Relaxed structures: P-62m Pt2Ge(10-10) on P63/mmc Ru(0001)

4 cells of Pt2Ge(10-10) on 15 of Ru(0001), with [0001] along [5-4-10]; the film is strained by +3.7% and −4.2% in the plane and +1.0% along its normal. The learned potential PET-MAD placed the film on the substrate, for up to three pairs of terminations. DFT then relaxed up to 6 Å on each side of the interface, with the rest of the substrate held and the rest of the film rigid, and the same atoms of each slab alone.

The interface (24 Ge, 48 Pt and 90 Ru atoms), relaxed in r2SCAN+rVV10:
162
Lattice="-1.3496 7.0126 0 -13.4958 0 0 0 0 35.84" pbc="T T F"
Ru -13.495 1.557 6.586
Ru -10.796 1.557 6.586
Ru -8.097 1.557 6.586
Ru -5.397 1.557 6.586
Ru -2.698 1.557 6.586
Ru -12.145 3.895 6.586
Ru -9.446 3.895 6.586
Ru -6.747 3.895 6.586
Ru -4.048 3.895 6.586
Ru -1.349 3.895 6.586
Ru -13.495 6.232 6.586
Ru -10.796 6.232 6.586
Ru -8.097 6.232 6.586
Ru -5.397 6.232 6.586
Ru -2.698 6.232 6.586
Ru -12.146 0.779 8.638
Ru -9.447 0.779 8.638
Ru -6.748 0.779 8.638
Ru -4.049 0.779 8.638
Ru -1.349 0.779 8.638
Ru -13.496 3.117 8.638
Ru -10.796 3.117 8.638
Ru -8.097 3.117 8.638
Ru -5.398 3.117 8.638
Ru -2.699 3.117 8.638
Ru -12.146 5.455 8.638
Ru -9.447 5.455 8.638
Ru -6.748 5.455 8.638
Ru -4.049 5.455 8.638
Ru -1.349 5.455 8.638
Ru -13.496 1.557 10.789
Ru -10.797 1.557 10.789
Ru -8.098 1.557 10.789
Ru -5.399 1.557 10.789
Ru -2.7 1.557 10.789
Ru -12.147 3.895 10.789
Ru -9.448 3.895 10.789
Ru -6.749 3.895 10.789
Ru -4.049 3.895 10.789
Ru -1.35 3.895 10.789
Ru -13.497 6.232 10.789
Ru -10.797 6.232 10.789
Ru -8.098 6.232 10.789
Ru -5.399 6.232 10.789
Ru -2.7 6.232 10.789
Ru -12.14 0.768 12.942
Ru -9.438 0.77 12.95
Ru -6.742 0.783 12.938
Ru -4.049 0.777 12.94
Ru -1.346 0.765 12.934
Ru -13.497 3.112 12.932
Ru -10.79 3.11 12.938
Ru -8.092 3.103 12.933
Ru -2.691 3.12 12.935
Ru -6.751 5.438 12.944
Ru -4.042 5.44 12.946
Ru -1.342 5.448 12.927
Ru -12.14 5.45 12.944
Ru -9.436 5.456 12.93
Ru -5.391 3.112 12.955
Ru -13.505 1.566 15.037
Ru -2.694 1.556 15.035
Ru -12.151 3.872 15.04
Ru -9.432 3.902 15.027
Ru -5.394 6.21 15.045
Ru -8.097 6.259 15.04
Ru -10.785 1.54 15.064
Ru -8.081 1.542 15.092
Ru -5.413 1.56 15.076
Ru -6.748 3.885 15.095
Ru -4.049 3.873 15.096
Ru -1.325 3.904 15.068
Ru -13.488 6.229 15.085
Ru -10.794 6.211 15.072
Ru -2.681 6.222 15.053
Ru -10.739 3.097 17.047
Ru -1.379 0.739 17.093
Ru -12.165 0.78 17.111
Ru -9.491 0.758 17.145
Ru -4.012 0.752 17.051
Ru -8.13 3.094 17.108
Ru -2.64 3.113 17.117
Ru -6.759 5.444 17.114
Ru -9.403 5.453 17.101
Ru -4.062 5.461 17.092
Ru -1.332 5.477 17.146
Ru -6.731 0.799 17.223
Ru -13.5 3.08 17.169
Ru -5.413 3.165 17.236
Ru -12.133 5.413 17.155
Ge -2.635 0.12 19.261
Pt -11.939 3.515 19.306
Pt -13.688 1.193 19.415
Pt -4.993 1.418 19.35
Ge -9.79 2.129 19.357
Ge -3.609 3.499 19.417
Pt -1.239 4.009 19.419
Pt -5.458 5.04 19.368
Ge -10.502 5.518 19.377
Pt -8.108 6.085 19.434
Pt -12.448 6.948 19.377
Pt -7.404 2.831 19.625
Pt -2.62 1.815 21.102
Pt -3.179 5.523 21.102
Ge -14.434 6.483 21.131
Pt -8.984 0.335 21.241
Pt -9.695 3.942 21.223
Ge -6.663 1.039 21.318
Pt -11.597 1.686 21.407
Ge -7.306 4.613 21.407
Pt -12.534 5.017 21.443
Ge -13.855 2.804 21.493
Pt -5.151 3.219 21.52
Pt -5.874 6.721 21.471
Pt -0.852 0.773 23.054
Pt -7.945 2.603 23.062
Pt -1.478 4.477 23.088
Pt -8.665 6.067 23.1
Ge -10.99 5.379 23.335
Ge -3.181 0.182 23.411
Ge -10.242 1.897 23.394
Ge -3.783 3.71 23.427
Pt -5.465 1.339 23.55
Pt -13.119 6.756 23.526
Pt -12.46 3.177 23.586
Pt -6.073 4.884 23.58
Pt -8.915 0.43 24.952
Pt -2.504 2.183 24.952
Pt -9.59 3.936 24.952
Pt -3.179 5.689 24.952
Ge -13.406 0.258 25.314
Ge -6.995 2.011 25.314
Ge -14.081 3.765 25.314
Ge -7.67 5.518 25.314
Pt -11.4 1.669 25.643
Pt -4.99 3.422 25.643
Pt -12.075 5.175 25.643
Pt -5.665 6.928 25.643
Pt -1.502 0.666 27.09
Pt -8.587 2.419 27.09
Pt -2.176 4.172 27.09
Pt -9.262 5.926 27.09
Ge -10.048 0.197 27.296
Ge -3.638 1.95 27.296
Ge -10.723 3.704 27.296
Ge -4.313 5.457 27.296
Pt -6.026 1.217 27.519
Pt -13.111 2.971 27.519
Pt -6.701 4.724 27.519
Pt -13.786 6.477 27.519
Pt -3.86 0.043 28.937
Pt -10.945 1.796 28.937
Pt -4.534 3.55 28.937
Pt -11.62 5.303 28.937
Pt -8.325 0.682 29.241
Pt -1.915 2.435 29.241
Pt -9 4.189 29.241
Pt -2.59 5.942 29.241
Ge -13.361 1.061 29.288
Ge -6.95 2.814 29.288
Ge -14.036 4.567 29.288
Ge -7.625 6.32 29.288

The strained slab of P-62m Pt2Ge(10-10) alone (24 Ge and 48 Pt atoms), relaxed in r2SCAN+rVV10:
72
Lattice="-1.3496 7.0126 0 -13.4958 0 0 0 0 23.04" pbc="T T F"
Ge -2.779 0.154 6.519
Ge -9.87 1.901 6.523
Ge -3.459 3.653 6.521
Ge -10.538 5.414 6.518
Pt -4.829 1.525 6.602
Pt -11.91 3.286 6.601
Pt -5.5 5.039 6.604
Pt -12.589 6.785 6.605
Pt -0.402 0.862 6.949
Pt -8.161 6.128 6.946
Pt -7.492 2.59 6.956
Pt -1.08 4.348 6.953
Pt -9.015 0.254 8.342
Pt -2.604 2.011 8.339
Pt -9.684 3.772 8.332
Pt -3.274 5.521 8.334
Ge -6.643 1.009 8.588
Ge -13.726 2.764 8.582
Ge -7.311 4.522 8.56
Ge -14.399 6.273 8.566
Pt -11.567 1.477 8.685
Pt -5.16 3.225 8.685
Pt -12.245 4.978 8.687
Pt -5.83 6.736 8.688
Pt -0.844 0.806 10.28
Pt -7.928 2.568 10.281
Pt -1.519 4.318 10.281
Pt -8.605 6.062 10.28
Ge -3.141 0.107 10.624
Ge -10.225 1.861 10.622
Ge -3.817 3.616 10.621
Ge -10.903 5.368 10.623
Pt -5.399 1.346 10.773
Pt -12.484 3.097 10.772
Pt -6.077 4.849 10.767
Pt -13.163 6.604 10.768
Pt -8.927 0.353 12.161
Pt -2.517 2.106 12.161
Pt -9.602 3.859 12.161
Pt -3.191 5.612 12.161
Ge -13.418 0.181 12.523
Ge -7.008 1.934 12.523
Ge -14.093 3.687 12.523
Ge -7.682 5.441 12.523
Pt -11.412 1.592 12.852
Pt -5.002 3.345 12.852
Pt -12.087 5.098 12.852
Pt -5.677 6.851 12.852
Pt -1.514 0.589 14.298
Pt -8.599 2.342 14.298
Pt -2.188 4.095 14.298
Pt -9.274 5.848 14.298
Ge -10.061 0.12 14.504
Ge -3.65 1.873 14.504
Ge -10.735 3.626 14.504
Ge -4.325 5.38 14.504
Pt -6.038 1.14 14.728
Pt -13.123 2.893 14.728
Pt -6.713 4.647 14.728
Pt -13.798 6.4 14.728
Pt -10.957 1.719 16.145
Pt -4.547 3.473 16.145
Pt -11.632 5.226 16.145
Pt -5.221 6.979 16.145
Pt -8.337 0.605 16.449
Pt -1.927 2.358 16.449
Pt -9.012 4.112 16.449
Pt -2.602 5.865 16.449
Ge -13.373 0.984 16.496
Ge -6.963 2.737 16.496
Ge -14.048 4.49 16.496
Ge -7.638 6.243 16.496
